Relaxed structures: InAs/Al0.8125Ga0.1875As0.25Sb0.75 on InP(001)

Each layer is strained to the substrate's lattice, and an alloy is one quasirandom cell.

A superlattice of the two layers (Al20As30Ga4In24Sb18), relaxed in r2SCAN:
96
Lattice="8.3226 0 0 0 8.3226 0 0 0 37.4204" pbc="T T T"
In 4.142 0.002 0.803
In 0.026 4.177 0.784
In 4.138 4.158 0.814
In 0.023 8.305 0.774
As 6.252 4.166 2.349
As 6.252 8.315 2.345
As 2.073 4.164 2.401
As 2.074 8.317 2.39
In 6.251 2.078 3.932
In 6.246 6.242 3.943
In 2.076 2.077 3.966
In 2.081 6.243 3.974
As 4.172 2.079 5.524
As 8.316 2.079 5.537
As 4.172 6.242 5.535
As 8.317 6.242 5.54
In 0 -0.001 7.118
In 4.165 0.002 7.111
In 0.001 4.16 7.117
In 4.165 4.157 7.11
As 2.084 0 8.695
As 6.242 0 8.692
As 2.085 4.159 8.696
As 6.242 4.159 8.692
In 2.083 2.079 10.28
In 6.244 2.079 10.269
In 2.084 6.241 10.279
In 6.243 6.242 10.267
As 4.171 2.078 11.854
As 8.317 2.078 11.856
As 4.172 6.242 11.855
As 8.317 6.242 11.851
In 4.179 -0.001 13.436
In 4.181 4.159 13.431
In 8.307 4.161 13.431
In 8.309 8.32 13.436
As 2.083 4.162 14.976
As 6.244 4.16 15.042
As 2.083 8.319 14.989
As 6.244 8.321 15.046
In 2.08 2.086 16.546
In 6.243 2.081 16.633
In 2.085 6.234 16.552
In 6.241 6.239 16.632
As 0.043 2.085 18.189
As 4.119 2.085 18.191
As 0.04 6.235 18.186
As 4.124 6.235 18.193
Al 0.092 4.161 19.538
Al 4.07 4.161 19.546
Al 0.106 8.321 19.513
Al 4.056 8.32 19.523
As 2.076 4.169 21
As 2.076 8.315 20.991
Sb 6.247 8.315 20.995
Sb 6.247 4.16 21.06
Al 2.079 2.079 22.358
Al 2.066 6.244 22.394
Ga 6.245 2.043 22.589
Al 6.255 6.271 22.625
Sb 0.064 2.051 24.064
Sb 4.099 2.053 24.055
Sb 0.068 6.272 24.143
Sb 4.092 6.276 24.088
Al 4.146 4.152 25.616
Al 4.04 0.017 25.726
Al 0.011 4.124 25.66
Al 0.123 0.04 25.765
As 2.101 0.043 27.238
Sb 6.223 0.03 27.231
Sb 2.099 4.142 27.232
Sb 6.218 4.133 27.238
Al 2.088 6.359 28.654
Ga 2.15 2.006 28.756
Al 6.24 6.247 28.798
Ga 6.13 2.075 28.878
Sb 0.031 2.06 30.305
As 4.09 2.057 30.3
Sb 0.058 6.263 30.316
Sb 4.108 6.258 30.319
Al 4.06 0.107 31.818
Al 4.037 4.047 31.778
Al 0.106 0.007 31.93
Al 0.132 4.153 31.884
As 2.115 0.021 33.347
As 2.116 4.138 33.336
Sb 6.218 4.13 33.301
Sb 6.214 0.027 33.356
Al 2.088 2.082 34.746
Al 2.115 6.238 34.711
Ga 6.244 2.094 34.939
Al 6.21 6.224 34.893
Sb 0.051 2.085 36.409
Sb 4.118 2.086 36.419
Sb 0.049 6.235 36.353
Sb 4.11 6.235 36.422
